Relaxed structures from a DFT study of Zr on Ga's site at the coherent twin boundary on (111) in GaSb (F-43m)

They can include metastable forms and reference structures, such as a clean host or a free molecule. Learned potentials proposed many of the starting structures, and made any amorphous part.

A guest at one site (Ga119Sb120Zr, charge +1), relaxed in r2SCAN:
240
Lattice="13.009 -7.5107 0 0 15.0215 0 0 0 35.4334" pbc="T T T"
Sb 6.505 -3.756 2.628
Sb 10.82 -3.743 2.608
Sb 4.345 -0.005 2.625
Sb 8.673 0 2.628
Sb 2.168 3.765 2.624
Sb 6.526 3.767 2.608
Sb 10.841 3.755 2.628
Sb 0 7.511 2.628
Sb 4.337 7.511 2.628
Sb 8.672 7.511 2.628
Sb 13.001 7.506 2.624
Sb 2.169 11.242 2.608
Ga 12.99 -4.996 3.455
Ga 6.512 -1.256 3.514
Ga 10.843 -1.247 3.513
Ga 4.357 2.515 3.455
Ga 8.677 2.501 3.513
Ga 13.006 2.502 3.513
Ga 2.169 6.267 3.514
Ga 6.505 6.264 3.513
Ga 10.835 6.255 3.514
Ga 4.342 10.013 3.513
Ga 8.67 10.012 3.513
Ga 2.169 13.748 3.456
Sb 12.893 -4.941 6.126
Sb 4.456 2.572 6.127
Sb 2.169 13.636 6.127
Sb 6.512 -1.256 6.171
Sb 10.823 -1.235 6.169
Sb 8.697 2.512 6.169
Sb 13.006 2.48 6.17
Sb 2.168 6.267 6.171
Sb 6.524 6.275 6.169
Sb 10.834 6.254 6.171
Sb 4.343 9.989 6.169
Sb 8.651 10.023 6.17
Ga 8.676 -2.504 7.079
Ga 12.992 -2.444 7.085
Ga 6.566 1.237 7.086
Zr 2.17 1.253 7.091
Ga 10.842 1.252 7.083
Ga 8.671 5.006 7.08
Ga 12.967 4.963 7.086
Ga 4.355 5.068 7.086
Ga 10.781 8.748 7.086
Ga 2.17 8.764 7.079
Ga 6.506 8.763 7.083
Ga 4.38 12.473 7.085
Sb 8.672 -2.504 9.747
Sb 10.841 1.251 9.748
Sb 8.673 5.007 9.747
Sb 2.168 8.762 9.747
Sb 6.504 8.762 9.748
Sb 13.003 -2.494 9.752
Sb 6.516 1.251 9.753
Sb 4.342 5.016 9.752
Sb 13.003 4.997 9.753
Sb 10.83 8.762 9.752
Sb 4.342 12.508 9.752
Sb 2.167 1.251 9.887
Ga 8.664 -5.003 10.645
Ga 6.507 -1.255 10.643
Ga 10.832 -1.249 10.645
Ga 8.68 2.508 10.646
Ga 2.167 6.262 10.643
Ga 6.512 6.262 10.646
Ga 10.837 6.256 10.643
Ga -0.001 10.004 10.645
Ga 4.335 10.005 10.646
Ga 12.959 -4.979 10.681
Ga 4.384 2.531 10.68
Ga 2.168 13.711 10.681
Sb 8.67 -5.006 13.293
Sb 12.997 -5.001 13.322
Sb 6.506 -1.253 13.291
Sb 10.839 -1.25 13.293
Sb 4.348 2.51 13.321
Sb 8.676 2.504 13.294
Sb 2.168 6.261 13.291
Sb 6.507 6.261 13.294
Sb 10.839 6.258 13.291
Sb -0.001 10.011 13.293
Sb 4.337 10.011 13.293
Sb 2.168 13.756 13.322
Ga 10.825 -3.747 14.19
Ga 4.342 -0.004 14.181
Ga 8.671 0.001 14.178
Ga 13.008 -0.002 14.178
Ga 2.168 3.762 14.181
Ga 6.519 3.763 14.19
Ga 10.843 3.755 14.178
Ga 4.337 7.508 14.178
Ga 8.673 7.512 14.178
Ga 13.003 7.507 14.181
Ga 2.168 11.248 14.19
Ga 6.502 11.266 14.178
Sb 6.504 -3.755 16.829
Sb 10.837 -3.753 16.837
Sb 4.337 -0.001 16.831
Sb 8.672 0 16.829
Sb 2.168 3.757 16.831
Sb 6.509 3.758 16.837
Sb 10.841 3.755 16.829
Sb 0 7.51 16.829
Sb 4.336 7.51 16.829
Sb 8.673 7.511 16.829
Sb 2.168 11.261 16.837
Sb -0.001 15.021 16.831
Ga 10.839 -6.259 17.714
Ga 8.668 -2.502 17.716
Ga 13.007 -2.503 17.714
Ga 2.168 1.251 17.711
Ga 6.505 1.252 17.714
Ga 10.84 1.251 17.711
Ga 4.337 5.008 17.714
Ga 8.676 5.009 17.716
Ga 2.168 8.757 17.716
Ga 6.504 8.762 17.711
Ga -0.001 12.516 17.714
Ga 4.336 12.516 17.714
Sb 10.84 -6.259 20.365
Sb 4.336 -2.504 20.365
Sb 8.671 -2.503 20.366
Sb 2.168 1.252 20.363
Sb 6.505 1.252 20.365
Sb 10.841 1.252 20.363
Sb 0 5.007 20.364
Sb 4.336 5.007 20.365
Sb 8.674 5.008 20.366
Sb 2.168 8.76 20.366
Sb 6.504 8.762 20.363
Sb 0 12.518 20.365
Ga 8.671 -5.007 21.245
Ga 2.167 -1.252 21.244
Ga 6.503 -1.252 21.247
Ga 10.84 -1.252 21.245
Ga -0.001 2.503 21.244
Ga 4.336 2.503 21.244
Ga 8.673 2.503 21.245
Ga 2.167 6.257 21.247
Ga 6.504 6.259 21.245
Ga 10.841 6.259 21.247
Ga -0.001 10.013 21.245
Ga 4.336 10.013 21.245
Sb 8.672 -5.007 23.895
Sb 2.168 -1.252 23.895
Sb 6.504 -1.251 23.897
Sb 10.841 -1.252 23.895
Sb 0 2.504 23.895
Sb 4.336 2.504 23.895
Sb 8.673 2.504 23.895
Sb 2.168 6.258 23.897
Sb 6.505 6.259 23.895
Sb 10.841 6.259 23.897
Sb 0 10.014 23.895
Sb 4.336 10.014 23.895
Ga 6.504 -3.756 24.78
Ga 10.84 -3.756 24.78
Ga 0 0 24.78
Ga 4.335 0 24.78
Ga 8.672 0 24.78
Ga 2.167 3.754 24.78
Ga 6.504 3.755 24.78
Ga 10.84 3.755 24.78
Ga -0.001 7.51 24.78
Ga 4.336 7.51 24.78
Ga 8.672 7.511 24.78
Ga 2.167 11.266 24.78
Sb 6.505 -3.755 27.451
Sb 10.842 -3.755 27.451
Sb 0.001 0.001 27.451
Sb 4.336 0.001 27.451
Sb 8.673 0.001 27.451
Sb 2.169 3.755 27.451
Sb 6.505 3.756 27.451
Sb 10.842 3.756 27.451
Sb 0.001 7.511 27.451
Sb 4.337 7.511 27.451
Sb 8.673 7.511 27.451
Sb 2.169 11.267 27.451
Ga 8.674 -5.006 28.334
Ga 2.169 -1.251 28.335
Ga 6.505 -1.251 28.332
Ga 10.842 -1.251 28.334
Ga 0.001 2.504 28.335
Ga 4.338 2.504 28.335
Ga 8.674 2.504 28.334
Ga 2.17 6.259 28.332
Ga 6.506 6.26 28.334
Ga 10.843 6.26 28.332
Ga 0.001 10.015 28.334
Ga 4.338 10.015 28.334
Sb 8.672 -5.007 30.986
Sb 2.168 -1.252 30.987
Sb 6.503 -1.251 30.983
Sb 10.84 -1.251 30.986
Sb 0 2.504 30.987
Sb 4.336 2.504 30.987
Sb 8.673 2.504 30.986
Sb 2.168 6.257 30.983
Sb 6.505 6.259 30.986
Sb 10.842 6.26 30.983
Sb 0 10.014 30.986
Sb 4.337 10.014 30.986
Ga 10.841 -6.259 31.863
Ga 4.337 -2.503 31.863
Ga 8.671 -2.502 31.861
Ga 2.169 1.252 31.866
Ga 6.506 1.252 31.863
Ga 10.841 1.252 31.866
Ga 0.001 5.008 31.863
Ga 4.337 5.008 31.863
Ga 8.676 5.009 31.861
Ga 2.169 8.76 31.861
Ga 6.505 8.763 31.866
Ga 0 12.518 31.863
Sb 10.84 -6.259 34.52
Sb 4.338 -2.505 34.52
Sb 8.667 -2.5 34.516
Sb 2.169 1.252 34.524
Sb 6.506 1.252 34.52
Sb 10.841 1.252 34.523
Sb 0 5.009 34.52
Sb 4.338 5.009 34.52
Sb 8.679 5.011 34.516
Sb 2.169 8.756 34.516
Sb 6.505 8.763 34.523
Sb 0 12.516 34.52
Ga 6.505 -3.756 35.403
Ga 10.836 -3.751 35.386
Ga 0 0 35.398
Ga 4.339 0 35.398
Ga 8.674 0.001 35.403
Ga 2.169 3.757 35.398
Ga 6.512 3.759 35.386
Ga 10.842 3.755 35.403
Ga 0 7.511 35.403
Ga 4.338 7.511 35.403
Ga 8.673 7.512 35.403
Ga 2.169 11.26 35.386

A guest at one site (Ga119Sb120Zr, charge +1), relaxed in r2SCAN:
240
Lattice="13.009 -7.5107 0 0 15.0215 0 0 0 35.4334" pbc="T T T"
Sb 10.837 -3.753 2.627
Sb 0 0 2.629
Sb 4.336 0.002 2.634
Sb 8.673 0 2.629
Sb 13.005 0.002 2.627
Sb 2.17 3.754 2.634
Sb 6.503 3.754 2.634
Sb 10.844 3.758 2.627
Sb 4.336 7.511 2.629
Sb 8.677 7.513 2.627
Sb 2.169 11.262 2.627
Sb 6.504 11.262 2.627
Ga 8.673 -5.007 3.509
Ga 13.006 -5.005 3.501
Ga 6.506 -1.256 3.501
Ga 10.841 -1.251 3.51
Ga 4.337 2.504 3.526
Ga 8.677 2.506 3.501
Ga 2.165 6.262 3.501
Ga 6.509 6.262 3.501
Ga 10.842 6.259 3.51
Ga 0.001 10.015 3.509
Ga 4.337 10.014 3.51
Ga 2.168 13.766 3.501
Sb 8.672 -5.008 6.165
Sb 12.991 -4.999 6.158
Sb 6.506 -1.272 6.158
Sb 10.838 -1.251 6.167
Sb 4.336 2.503 6.193
Sb 8.691 2.512 6.158
Sb 2.151 6.27 6.158
Sb 6.521 6.27 6.158
Sb 10.843 6.26 6.167
Sb 0 10.014 6.165
Sb 4.336 10.011 6.167
Sb 2.167 13.749 6.158
Ga 2.138 1.234 7.01
Ga 6.536 1.234 7.009
Ga 4.337 5.043 7.009
Ga 8.678 -2.509 7.059
Ga 13.004 -2.5 7.057
Ga 10.848 1.25 7.059
Ga 8.679 5.01 7.057
Ga 13.005 5.002 7.059
Ga 2.166 8.769 7.059
Ga 6.507 8.769 7.059
Ga 10.835 8.761 7.059
Ga 4.337 12.512 7.057
Sb 8.695 -2.526 9.732
Sb 13.001 -2.499 9.731
Sb 2.016 1.164 9.692
Sb 6.656 1.165 9.691
Sb 10.87 1.243 9.733
Sb 8.682 5.012 9.73
Sb 12.987 4.986 9.733
Sb 4.336 5.181 9.691
Sb 2.16 8.793 9.732
Sb 6.511 8.792 9.733
Sb 10.812 8.754 9.733
Sb 4.337 12.508 9.731
Zr 4.336 2.503 10.534
Ga 8.672 -5.008 10.647
Ga 6.525 -1.325 10.65
Ga 10.838 -1.251 10.64
Ga 8.746 2.523 10.65
Ga 2.115 6.313 10.65
Ga 6.558 6.312 10.65
Ga 10.844 6.261 10.64
Ga 0 10.014 10.647
Ga 4.336 10.011 10.64
Ga 12.935 -4.988 10.65
Ga 2.148 13.696 10.65
Sb 8.672 -5.008 13.293
Sb 12.998 -5.011 13.296
Sb 6.513 -1.259 13.295
Sb 10.843 -1.254 13.288
Sb 8.683 2.5 13.295
Sb 2.166 6.27 13.295
Sb 6.506 6.269 13.295
Sb 10.838 6.257 13.288
Sb 0 10.014 13.293
Sb 4.336 10.017 13.288
Sb 2.16 13.762 13.296
Sb 4.336 2.503 13.356
Ga 10.833 -3.753 14.184
Ga 4.336 -0.039 14.198
Ga 8.679 -0.005 14.18
Ga 13.002 0.003 14.184
Ga 2.134 3.774 14.198
Ga 6.537 3.774 14.198
Ga 10.846 3.758 14.184
Ga 4.336 7.519 14.18
Ga 8.678 7.514 14.184
Ga 13.001 7.506 14.181
Ga 2.167 11.258 14.184
Ga 6.504 11.259 14.184
Sb 10.839 -3.755 16.834
Sb 4.336 -0.007 16.844
Sb 8.675 -0.001 16.83
Sb 13.007 0.002 16.833
Sb 2.163 3.758 16.844
Sb 6.51 3.758 16.844
Sb 10.843 3.756 16.833
Sb 4.336 7.513 16.83
Sb 8.674 7.512 16.833
Sb 13.007 7.509 16.83
Sb 2.167 11.264 16.834
Sb 6.505 11.264 16.833
Ga 10.841 -6.258 17.718
Ga 8.671 -2.504 17.718
Ga 13 -2.499 17.722
Ga 2.163 1.249 17.715
Ga 6.508 1.249 17.716
Ga 10.84 1.252 17.718
Ga 4.336 5.011 17.716
Ga 8.68 5.012 17.722
Ga 2.167 8.761 17.718
Ga 6.504 8.761 17.718
Ga 0.001 12.517 17.718
Ga 4.336 12.508 17.722
Sb 10.841 -6.259 20.368
Sb 4.336 -2.505 20.371
Sb 8.672 -2.504 20.368
Sb 2.168 1.252 20.366
Sb 6.505 1.251 20.367
Sb 10.841 1.252 20.368
Sb -0.001 5.008 20.371
Sb 4.336 5.007 20.367
Sb 8.673 5.008 20.371
Sb 2.168 8.762 20.368
Sb 6.504 8.762 20.368
Sb 0 12.518 20.368
Ga 4.336 2.503 21.248
Ga 8.672 -5.008 21.251
Ga 2.167 -1.252 21.251
Ga 6.504 -1.252 21.251
Ga 10.839 -1.251 21.252
Ga -0.001 2.503 21.251
Ga 8.672 2.503 21.251
Ga 2.168 6.259 21.251
Ga 6.504 6.259 21.251
Ga 10.841 6.259 21.252
Ga -0.001 10.014 21.251
Ga 4.336 10.012 21.252
Sb 8.673 -5.007 23.9
Sb 2.168 -1.252 23.9
Sb 6.504 -1.252 23.9
Sb 10.841 -1.252 23.901
Sb 0 2.503 23.9
Sb 4.336 2.503 23.899
Sb 8.672 2.503 23.9
Sb 2.168 6.259 23.9
Sb 6.504 6.259 23.9
Sb 10.841 6.259 23.901
Sb 0 10.014 23.9
Sb 4.336 10.014 23.901
Ga 6.504 -3.756 24.786
Ga 10.84 -3.756 24.786
Ga -0.001 0 24.787
Ga 4.336 0 24.786
Ga 8.672 0 24.787
Ga 2.168 3.755 24.786
Ga 6.503 3.755 24.786
Ga 10.84 3.755 24.786
Ga -0.001 7.51 24.786
Ga 4.336 7.51 24.787
Ga 8.672 7.51 24.786
Ga 2.167 11.266 24.786
Sb 6.505 -3.755 27.456
Sb 10.842 -3.755 27.456
Sb 0 0 27.457
Sb 4.337 0.001 27.456
Sb 8.673 0 27.457
Sb 2.169 3.755 27.456
Sb 6.505 3.755 27.456
Sb 10.841 3.756 27.456
Sb 0.001 7.511 27.456
Sb 4.337 7.511 27.457
Sb 8.673 7.511 27.456
Sb 2.169 11.267 27.456
Ga 8.674 -5.006 28.341
Ga 2.17 -1.251 28.341
Ga 6.505 -1.251 28.341
Ga 10.843 -1.251 28.341
Ga 0.002 2.504 28.341
Ga 4.337 2.504 28.341
Ga 8.673 2.504 28.341
Ga 2.169 6.259 28.341
Ga 6.506 6.259 28.341
Ga 10.842 6.259 28.341
Ga 0.001 10.015 28.341
Ga 4.338 10.016 28.341
Sb 8.673 -5.007 30.992
Sb 2.168 -1.251 30.992
Sb 6.504 -1.251 30.992
Sb 10.841 -1.252 30.992
Sb 0 2.504 30.992
Sb 4.336 2.503 30.992
Sb 8.672 2.504 30.992
Sb 2.168 6.258 30.992
Sb 6.504 6.258 30.992
Sb 10.84 6.259 30.992
Sb 0 10.014 30.992
Sb 4.336 10.015 30.992
Ga 10.842 -6.259 31.87
Ga 4.337 -2.502 31.872
Ga 8.673 -2.503 31.87
Ga 2.169 1.252 31.872
Ga 6.505 1.252 31.872
Ga 10.841 1.252 31.87
Ga 0.001 5.007 31.872
Ga 4.337 5.007 31.872
Ga 8.672 5.007 31.872
Ga 2.169 8.762 31.87
Ga 6.505 8.762 31.87
Ga 0.001 12.518 31.87
Sb 10.842 -6.258 34.525
Sb 4.336 -2.502 34.528
Sb 8.672 -2.503 34.525
Sb 2.169 1.252 34.528
Sb 6.504 1.252 34.528
Sb 10.84 1.252 34.525
Sb 0.001 5.007 34.528
Sb 4.336 5.007 34.528
Sb 8.672 5.006 34.528
Sb 2.168 8.762 34.525
Sb 6.505 8.762 34.525
Sb 0.001 12.518 34.525
Ga 6.505 -3.756 35.404
Ga 10.841 -3.754 35.404
Ga 0.001 0 35.406
Ga 4.337 0.002 35.409
Ga 8.673 0 35.405
Ga 2.17 3.755 35.409
Ga 6.504 3.755 35.409
Ga 10.842 3.756 35.403
Ga -0.001 7.512 35.404
Ga 4.337 7.511 35.405
Ga 8.674 7.512 35.403
Ga 2.169 11.265 35.404

A guest at one site (Ga119Sb120Zr, charge +1), relaxed in r2SCAN:
240
Lattice="13.009 -7.5107 0 0 15.0215 0 0 0 35.4334" pbc="T T T"
Sb 10.818 -3.747 2.633
Sb 4.336 -0.143 2.586
Sb 8.681 -0.005 2.632
Sb 12.991 0.017 2.632
Sb 2.046 3.826 2.586
Sb 6.628 3.826 2.587
Sb 10.864 3.763 2.632
Sb 4.336 7.52 2.632
Sb 8.691 7.526 2.632
Sb 13.001 7.506 2.632
Sb 2.164 11.242 2.633
Sb 6.511 11.241 2.632
Ga 8.674 -5.008 3.539
Ga 12.948 -5.024 3.543
Ga 6.55 -1.297 3.542
Ga 10.844 -1.253 3.537
Zr 4.336 2.503 3.527
Ga 8.734 2.487 3.543
Ga 2.152 6.321 3.543
Ga 6.521 6.321 3.543
Ga 10.838 6.257 3.538
Ga 0.001 10.014 3.539
Ga 4.337 10.017 3.537
Ga 2.123 13.725 3.543
Sb 8.673 -5.006 6.188
Sb 13.001 -5.002 6.193
Sb 6.504 -1.261 6.192
Sb 10.839 -1.25 6.187
Sb 8.682 2.509 6.193
Sb 2.159 6.264 6.192
Sb 6.514 6.265 6.193
Sb 10.843 6.261 6.187
Sb 0.001 10.015 6.188
Sb 4.337 10.012 6.187
Sb 2.169 13.761 6.193
Sb 4.337 2.505 6.328
Ga 8.678 -2.505 7.084
Ga 13.003 -2.499 7.087
Ga 2.124 1.227 7.122
Ga 6.551 1.226 7.121
Ga 10.847 1.251 7.084
Ga 8.68 5.012 7.088
Ga 13.006 5.005 7.084
Ga 4.337 5.062 7.122
Ga 2.168 8.769 7.084
Ga 6.507 8.769 7.084
Ga 10.836 8.762 7.084
Ga 4.337 12.511 7.087
Sb 8.674 -2.505 9.751
Sb 13.006 -2.502 9.754
Sb 2.156 1.246 9.78
Sb 6.514 1.246 9.78
Sb 10.843 1.252 9.751
Sb 4.335 5.02 9.78
Sb 8.673 5.009 9.754
Sb 13.006 5.006 9.752
Sb 2.166 8.766 9.751
Sb 6.504 8.766 9.751
Sb 10.837 8.762 9.751
Sb 4.335 12.517 9.754
Ga 8.671 -5.007 10.642
Ga 12.995 -5.003 10.65
Ga 6.505 -1.264 10.649
Ga 10.838 -1.251 10.642
Ga 4.335 2.504 10.641
Ga 8.683 2.508 10.649
Ga 13.007 2.504 10.642
Ga 2.157 6.267 10.649
Ga 6.512 6.267 10.649
Ga 10.841 6.26 10.642
Ga 4.335 10.013 10.642
Ga 2.164 13.757 10.649
Sb 8.672 -5.006 13.29
Sb 13.006 -5.005 13.295
Sb 6.504 -1.254 13.295
Sb 10.84 -1.251 13.29
Sb 4.336 2.505 13.29
Sb 8.675 2.506 13.295
Sb 2.165 6.262 13.295
Sb 6.506 6.262 13.295
Sb 10.841 6.26 13.29
Sb 0 10.015 13.29
Sb 4.336 10.015 13.29
Sb 2.167 13.768 13.295
Ga 13.008 -7.511 14.174
Ga 10.837 -3.753 14.175
Ga 4.335 0 14.173
Ga 8.672 0 14.173
Ga 13.005 0.002 14.175
Ga 2.167 3.756 14.173
Ga 6.504 3.756 14.173
Ga 10.843 3.758 14.175
Ga 4.335 7.512 14.173
Ga 8.675 7.513 14.175
Ga 2.167 11.263 14.175
Ga 6.503 11.264 14.175
Sb 6.504 -3.756 16.825
Sb 10.84 -3.754 16.825
Sb 0 0.001 16.825
Sb 4.336 0.001 16.824
Sb 8.672 0.001 16.825
Sb 2.168 3.756 16.824
Sb 6.504 3.756 16.824
Sb 10.842 3.757 16.825
Sb -0.001 7.512 16.825
Sb 4.336 7.511 16.825
Sb 8.673 7.512 16.825
Sb 2.168 11.266 16.825
Ga 10.841 -6.258 17.707
Ga 4.336 -2.504 17.705
Ga 8.671 -2.503 17.707
Ga 2.167 1.252 17.706
Ga 6.504 1.252 17.706
Ga 10.839 1.253 17.707
Ga -0.001 5.008 17.705
Ga 4.336 5.007 17.706
Ga 8.672 5.008 17.705
Ga 2.167 8.762 17.707
Ga 6.504 8.762 17.707
Ga 0 12.518 17.707
Sb 10.841 -6.258 20.358
Sb 4.336 -2.504 20.357
Sb 8.672 -2.503 20.358
Sb 2.168 1.252 20.358
Sb 6.504 1.252 20.358
Sb 10.84 1.252 20.358
Sb 0 5.007 20.357
Sb 4.336 5.007 20.358
Sb 8.673 5.008 20.357
Sb 2.168 8.762 20.358
Sb 6.505 8.762 20.358
Sb 0 12.518 20.358
Ga 8.672 -5.007 21.238
Ga 2.168 -1.252 21.238
Ga 6.503 -1.252 21.238
Ga 10.84 -1.252 21.238
Ga 0 2.504 21.238
Ga 4.336 2.503 21.238
Ga 8.672 2.504 21.238
Ga 2.167 6.258 21.238
Ga 6.504 6.258 21.238
Ga 10.84 6.259 21.238
Ga -0.001 10.014 21.238
Ga 4.336 10.014 21.238
Sb 8.673 -5.007 23.89
Sb 2.169 -1.252 23.89
Sb 6.504 -1.252 23.889
Sb 10.841 -1.252 23.89
Sb 0.001 2.504 23.89
Sb 4.337 2.503 23.89
Sb 8.673 2.504 23.889
Sb 2.168 6.258 23.89
Sb 6.505 6.258 23.889
Sb 10.841 6.259 23.89
Sb 0 10.014 23.89
Sb 4.337 10.014 23.89
Ga 6.504 -3.756 24.773
Ga 10.84 -3.756 24.773
Ga 0 0 24.771
Ga 4.336 0 24.774
Ga 8.672 0 24.771
Ga 2.168 3.755 24.774
Ga 6.504 3.755 24.774
Ga 10.841 3.755 24.774
Ga 0 7.51 24.773
Ga 4.336 7.509 24.771
Ga 8.673 7.51 24.773
Ga 2.168 11.265 24.773
Sb 6.506 -3.756 27.446
Sb 10.842 -3.755 27.446
Sb 0.003 0.001 27.443
Sb 4.338 0 27.447
Sb 8.673 0.001 27.443
Sb 2.17 3.755 27.447
Sb 6.506 3.755 27.447
Sb 10.843 3.755 27.446
Sb 0.001 7.511 27.446
Sb 4.338 7.509 27.443
Sb 8.675 7.511 27.446
Sb 2.169 11.265 27.446
Ga 8.675 -5.007 28.33
Ga 2.17 -1.252 28.328
Ga 6.507 -1.252 28.327
Ga 10.841 -1.25 28.325
Ga 0.002 2.504 28.328
Ga 4.338 2.504 28.33
Ga 8.675 2.504 28.327
Ga 2.17 6.26 28.328
Ga 6.507 6.259 28.327
Ga 10.845 6.26 28.325
Ga 0.002 10.014 28.33
Ga 4.338 10.012 28.325
Sb 8.673 -5.008 30.984
Sb 6.506 -1.254 30.981
Sb 10.836 -1.249 30.977
Sb -0.001 2.502 30.981
Sb 4.337 2.503 30.984
Sb 8.675 2.502 30.981
Sb 2.168 6.26 30.981
Sb 6.506 6.26 30.981
Sb 10.848 6.262 30.978
Sb 0.001 10.013 30.984
Sb 4.337 10.006 30.977
Sb 2.168 13.767 30.981
Ga 13.004 -2.501 31.846
Ga 8.68 5.01 31.846
Ga 4.338 12.51 31.845
Ga 10.842 -6.259 31.864
Ga 8.674 -2.505 31.863
Ga 2.168 1.25 31.857
Ga 6.507 1.25 31.857
Ga 10.843 1.252 31.864
Ga 4.338 5.008 31.858
Ga 2.169 8.762 31.864
Ga 6.507 8.762 31.863
Ga 0.002 12.516 31.864
Sb 10.84 -6.26 34.522
Sb 8.673 -2.506 34.522
Sb 12.989 -2.492 34.502
Sb 2.16 1.245 34.517
Sb 6.514 1.245 34.517
Sb 10.842 1.251 34.522
Sb 4.337 5.016 34.517
Sb 8.694 5.018 34.502
Sb 2.168 8.762 34.522
Sb 6.506 8.762 34.522
Sb 0 12.516 34.522
Sb 4.337 12.492 34.501
Ga 4.337 -0.023 35.347
Ga 2.15 3.765 35.347
Ga 6.524 3.765 35.348
Ga 6.51 -3.757 35.407
Ga 10.839 -3.759 35.408
Ga 8.681 -0.005 35.408
Ga 10.845 3.752 35.408
Ga 0.002 7.515 35.407
Ga 4.337 7.519 35.408
Ga 8.673 7.514 35.408
Ga 13.003 7.506 35.408
Ga 2.165 11.264 35.408
